Relaxed structures: Pm-3m CoGa(110) on Fm-3m K2O(110)

8 cells of CoGa(110) on 3 of K2O(110), with [1-10] along [1-1-2]; the film is strained by −3.3% and −3.3% in the plane and +2.6% along its normal. The learned potential PET-MAD placed the film on the substrate, for up to three pairs of terminations. DFT then relaxed up to 6 Å on each side of the interface, with the rest of the substrate held and the rest of the film rigid, and the same atoms of each slab alone.

The interface (48 Co, 48 Ga, 54 K and 27 O atoms), relaxed in r2SCAN+rVV10:
177
Lattice="4.477 6.3315 0 -8.9541 6.3315 0 0 0 44.8" pbc="T T F"
K -6.712 4.839 6.631
K -2.235 4.839 6.631
K 2.242 4.839 6.631
K -6.715 7.825 6.633
K -2.237 7.825 6.633
K 2.24 7.825 6.633
O -4.48 6.33 6.91
O -0.002 6.33 6.91
O 4.475 6.33 6.91
O -2.243 3.165 8.824
O 2.234 3.165 8.824
O -2.243 9.497 8.824
K -0.002 1.598 8.957
K -4.476 4.733 8.961
K 0.001 4.733 8.961
K -4.479 7.929 8.957
K -0.002 7.929 8.957
K -4.476 11.064 8.961
O 0 0 11.173
K -2.239 1.583 11.173
K -6.716 4.749 11.173
K -2.239 4.749 11.173
K 2.239 4.749 11.173
O -4.477 6.332 11.173
O 0 6.332 11.173
K -6.716 7.914 11.173
K -2.239 7.914 11.173
K 0 1.583 13.411
O -2.239 3.166 13.411
O 2.239 3.166 13.411
K -4.477 4.749 13.411
K 0 4.749 13.411
K -4.477 7.914 13.411
K 0 7.914 13.411
O -2.239 9.497 13.411
K -4.477 11.08 13.411
O 0 0 15.65
K -2.239 1.583 15.65
K -6.716 4.749 15.65
K -2.239 4.749 15.65
K 2.239 4.749 15.65
O -4.477 6.332 15.65
O 0 6.332 15.65
K -6.716 7.914 15.65
K -2.239 7.914 15.65
K 0 1.583 17.888
O -2.239 3.166 17.888
O 2.239 3.166 17.888
K -4.477 4.749 17.888
K 0 4.749 17.888
K -4.477 7.914 17.888
K 0 7.914 17.888
O -2.239 9.497 17.888
K -4.477 11.08 17.888
O -4.476 6.332 19.985
K -2.204 4.725 20.121
K -6.713 4.761 20.085
K -6.747 7.936 20.122
K -2.241 7.899 20.084
K 2.224 4.775 20.173
O -8.924 6.339 20.177
O -0.029 6.324 20.176
K 2.256 7.885 20.171
K -4.462 4.68 22.131
K -4.487 7.99 22.134
O -2.285 3.039 22.386
O 2.288 3.29 22.387
K -0.102 7.874 22.377
O -2.236 9.5 22.353
K -4.37 11.127 22.387
K 0.059 1.663 22.507
K -0.059 4.669 22.506
O -4.473 6.333 24.009
K -6.473 4.8 24.618
K 2.484 4.783 24.639
K -2.469 7.859 24.621
K 1.994 7.865 24.64
K -2.532 4.743 24.677
K -6.422 7.912 24.677
O 0.006 0.351 24.774
O -0.003 5.963 24.778
Ga -0.004 0.66 26.64
Ga 0.007 5.642 26.641
Ga -4.44 3.918 27.523
Ga -4.513 8.711 27.523
Ga -2.196 2.334 27.629
Ga 2.196 3.961 27.627
Ga -6.749 5.542 27.648
Ga -2.207 7.085 27.648
Co 0 3.15 27.724
Co -2.148 4.736 27.801
Co -4.478 6.314 27.793
Co 2.24 6.314 27.793
Co -6.804 7.891 27.802
Co 0.012 7.865 27.816
Co -2.238 9.479 27.82
Co -4.491 11.096 27.815
Ga 1.081 2.348 29.721
Ga -1.082 3.947 29.723
Ga -3.348 5.514 29.732
Ga 3.364 5.547 29.735
Ga -5.607 7.112 29.733
Ga 1.113 7.079 29.734
Co -1.131 1.57 29.818
Co -3.346 3.147 29.793
Co -5.585 4.727 29.786
Co 1.131 4.725 29.817
Co -7.84 6.316 29.822
Co -1.114 6.31 29.821
Co -3.369 7.899 29.787
Ga -1.11 8.685 29.753
Co -5.608 9.479 29.793
Ga -3.368 10.273 29.753
Ga -0.002 0.775 31.811
Ga -2.237 2.356 31.797
Co 0 3.147 31.825
Ga -4.474 3.938 31.801
Ga 2.237 3.938 31.797
Co -2.238 4.728 31.818
Ga -6.716 5.522 31.797
Ga 0.002 5.52 31.81
Co -4.477 6.313 31.812
Co 2.238 6.313 31.825
Ga -2.239 7.103 31.797
Co -6.716 7.898 31.818
Co 0.002 7.898 31.824
Ga -4.48 8.687 31.801
Co -2.239 9.479 31.819
Co -4.48 11.06 31.825
Co -1.119 1.564 33.848
Co -3.358 3.147 33.848
Co -5.596 4.73 33.848
Co 1.119 4.73 33.848
Co -7.835 6.313 33.848
Co -1.119 6.313 33.848
Co -3.358 7.896 33.848
Co -5.596 9.479 33.848
Ga 1.119 2.356 33.877
Ga -1.12 3.939 33.877
Ga -3.358 5.522 33.877
Ga 3.357 5.522 33.877
Ga -5.597 7.105 33.877
Ga 1.119 7.105 33.877
Ga -1.12 8.688 33.877
Ga -3.358 10.271 33.877
Ga -0.002 0.772 35.91
Ga -2.24 2.355 35.91
Co -0.001 3.146 35.875
Ga -4.479 3.938 35.91
Ga 2.237 3.938 35.91
Co -2.24 4.729 35.875
Ga -6.717 5.521 35.91
Ga -0.002 5.521 35.91
Co -4.478 6.312 35.875
Co 2.238 6.312 35.875
Ga -2.24 7.104 35.91
Co -6.717 7.895 35.875
Co -0.001 7.895 35.875
Ga -4.479 8.687 35.91
Co -2.24 9.478 35.875
Co -4.478 11.06 35.875
Co -1.119 1.567 37.832
Co -3.357 3.15 37.832
Co -5.596 4.733 37.832
Co 1.12 4.733 37.832
Co -7.834 6.316 37.832
Co -1.119 6.316 37.832
Co -3.357 7.899 37.832
Co -5.596 9.482 37.832
Ga 1.12 2.36 38.196
Ga -1.119 3.943 38.196
Ga -3.357 5.526 38.196
Ga 3.358 5.526 38.196
Ga -5.596 7.109 38.196
Ga 1.12 7.108 38.196
Ga -1.119 8.691 38.196
Ga -3.357 10.274 38.196

The strained slab of Pm-3m CoGa(110) alone (48 Co and 48 Ga atoms), relaxed in r2SCAN+rVV10:
96
Lattice="4.477 6.3315 0 -8.9541 6.3315 0 0 0 24" pbc="T T F"
Ga 0.001 0.774 6.621
Ga -2.238 2.357 6.62
Ga -4.476 3.939 6.62
Ga 2.239 3.94 6.621
Ga -6.715 5.523 6.621
Ga 0 5.522 6.62
Ga -2.238 7.106 6.621
Ga -4.476 8.688 6.62
Co 0.001 3.148 6.995
Co -2.238 4.731 6.995
Co -4.476 6.314 6.995
Co 2.239 6.314 6.995
Co -6.715 7.897 6.995
Co 0.001 7.897 6.995
Co -2.238 9.48 6.995
Co -4.476 11.062 6.995
Co -1.119 1.564 8.949
Ga 1.119 2.356 8.918
Co -3.357 3.147 8.949
Ga -1.119 3.938 8.918
Co -5.596 4.73 8.949
Co 1.12 4.73 8.949
Ga -3.357 5.521 8.918
Ga 3.358 5.521 8.918
Co -7.834 6.313 8.949
Co -1.119 6.313 8.949
Ga -5.596 7.104 8.918
Ga 1.12 7.104 8.918
Co -3.358 7.896 8.948
Ga -1.119 8.687 8.918
Co -5.596 9.479 8.948
Ga -3.357 10.27 8.918
Ga 0 0.772 10.955
Ga -2.238 2.355 10.955
Co 0 3.147 10.985
Ga -4.477 3.938 10.955
Ga 2.239 3.938 10.955
Co -2.238 4.729 10.985
Ga -6.715 5.521 10.956
Ga 0 5.521 10.955
Co -4.477 6.312 10.985
Co 2.239 6.312 10.984
Ga -2.238 7.104 10.955
Co -6.715 7.895 10.985
Co 0 7.895 10.985
Ga -4.477 8.687 10.955
Co -2.238 9.478 10.985
Co -4.477 11.061 10.985
Co -1.119 1.563 13.004
Ga 1.119 2.355 13.033
Co -3.357 3.146 13.004
Ga -1.119 3.938 13.033
Co -5.596 4.729 13.004
Co 1.12 4.729 13.004
Ga -3.358 5.521 13.033
Ga 3.358 5.521 13.033
Co -7.834 6.312 13.004
Co -1.119 6.312 13.004
Ga -5.596 7.104 13.033
Ga 1.119 7.103 13.033
Co -3.357 7.894 13.004
Ga -1.119 8.686 13.033
Co -5.596 9.477 13.004
Ga -3.358 10.269 13.033
Co 0 3.145 15.031
Co -2.239 4.728 15.031
Co -4.478 6.311 15.031
Co 2.238 6.311 15.031
Co -6.716 7.894 15.031
Co 0 7.894 15.031
Co -2.239 9.476 15.031
Co -4.478 11.059 15.031
Ga -0.001 0.771 15.067
Ga -2.24 2.354 15.067
Ga -4.478 3.937 15.067
Ga 2.237 3.937 15.067
Ga -6.717 5.52 15.067
Ga -0.001 5.52 15.067
Ga -2.24 7.103 15.067
Ga -4.478 8.685 15.067
Co -1.118 1.566 16.988
Co -3.357 3.149 16.988
Co -5.595 4.732 16.988
Co 1.12 4.732 16.988
Co -7.834 6.315 16.988
Co -1.118 6.315 16.988
Co -3.357 7.898 16.988
Co -5.595 9.48 16.988
Ga 1.12 2.359 17.353
Ga -1.118 3.942 17.353
Ga -3.357 5.524 17.353
Ga 3.359 5.524 17.353
Ga -5.595 7.107 17.353
Ga 1.12 7.107 17.353
Ga -1.118 8.69 17.353
Ga -3.357 10.273 17.353
